Relaxed crystal structures

Ba2PbWO6 (C2/m), relaxed in HSE06:
{"group": "C2/m", "cell": {"a": 10.447, "b": 6.044, "c": 6.188, "beta": 124.49}, "sites": [["Ba", "4i", 0.2464, 0, 0.7361], ["Pb", "2a", 0, 0, 0], ["W", "2d", 0, 0.5, 0.5], ["O", "4i", 0.2872, 0, 0.2028], ["O", "8j", 0.049, 0.2761, 0.337]]}

Ba2CaWO6 (I4/m), relaxed in HSE06:
{"group": "I4/m", "cell": {"a": 5.921, "c": 8.431}, "sites": [["Ba", "4d", 0, 0.5, 0.25], ["Ca", "2b", 0, 0, 0.5], ["W", "2a", 0, 0, 0], ["O", "4e", 0, 0, 0.2276], ["O", "8h", 0.2566, 0.1976, 0]]}

Ba2PbWO6 (I4/m), relaxed in HSE06:
{"group": "I4/m", "cell": {"a": 6.05, "c": 8.772}, "sites": [["Ba", "4d", 0, 0.5, 0.25], ["Pb", "2b", 0, 0, 0.5], ["W", "2a", 0, 0, 0], ["O", "4e", 0, 0, 0.2194], ["O", "8h", 0.2776, 0.1533, 0]]}

Ba2MgWN4 (I-4), relaxed in HSE06:
{"group": "I-4", "cell": {"a": 5.898, "c": 8.049}, "sites": [["Ba", "2b", 0, 0, 0.5], ["Ba", "2d", 0, 0.5, 0.75], ["Mg", "2c", 0, 0.5, 0.25], ["W", "2a", 0, 0, 0], ["N", "8g", 0.1431, 0.2243, 0.126]]}

BaWSiN4 (I-4), relaxed in HSE06:
{"group": "I-4", "cell": {"a": 5.571, "c": 7.972}, "sites": [["Ba", "2b", 0, 0, 0.5], ["Si", "2c", 0, 0.5, 0.25], ["W", "2a", 0, 0, 0], ["N", "8g", 0.0835, 0.2589, 0.1305]]}

BaGeWN4 (I-4), relaxed in HSE06:
{"group": "I-4", "cell": {"a": 5.644, "c": 8.059}, "sites": [["Ba", "2b", 0, 0, 0.5], ["Ge", "2c", 0, 0.5, 0.25], ["W", "2a", 0, 0, 0], ["N", "8g", 0.1042, 0.2499, 0.1278]]}

BaTiWN4 (I-4), relaxed in HSE06:
{"group": "I-4", "cell": {"a": 5.679, "c": 8.247}, "sites": [["Ba", "2b", 0, 0, 0.5], ["Ti", "2c", 0, 0.5, 0.25], ["W", "2a", 0, 0, 0], ["N", "8g", 0.1113, 0.2451, 0.1261]]}

BaTiWN4 (I-4), relaxed in HSE06:
{"group": "I-4", "cell": {"a": 5.695, "c": 8.352}, "sites": [["Ba", "2d", 0, 0.5, 0.75], ["Ti", "2c", 0, 0.5, 0.25], ["W", "2a", 0, 0, 0], ["N", "8g", 0.1094, 0.2452, 0.1237]]}

BaWSiN4 (I-4), relaxed in HSE06:
{"group": "I-4", "cell": {"a": 5.578, "c": 8.07}, "sites": [["Ba", "2d", 0, 0.5, 0.75], ["Si", "2c", 0, 0.5, 0.25], ["W", "2a", 0, 0, 0], ["N", "8g", 0.0818, 0.2596, 0.1282]]}

BaGeWN4 (I-4), relaxed in HSE06:
{"group": "I-4", "cell": {"a": 5.649, "c": 8.206}, "sites": [["Ba", "2d", 0, 0.5, 0.75], ["Ge", "2c", 0, 0.5, 0.25], ["W", "2a", 0, 0, 0], ["N", "8g", 0.1007, 0.2517, 0.1244]]}

BaZrWN4 (I-4), relaxed in r2SCAN:
{"group": "I-4", "cell": {"a": 5.793, "c": 8.493}, "sites": [["Ba", "2b", 0, 0, 0.5], ["Zr", "2c", 0, 0.5, 0.25], ["W", "2a", 0, 0, 0], ["N", "8g", 0.1303, 0.2325, 0.1223]]}

BaSnWN4 (I-4), relaxed in HSE06:
{"group": "I-4", "cell": {"a": 5.765, "c": 8.344}, "sites": [["Ba", "2b", 0, 0, 0.5], ["Sn", "2c", 0, 0.5, 0.25], ["W", "2a", 0, 0, 0], ["N", "8g", 0.1307, 0.2344, 0.122]]}
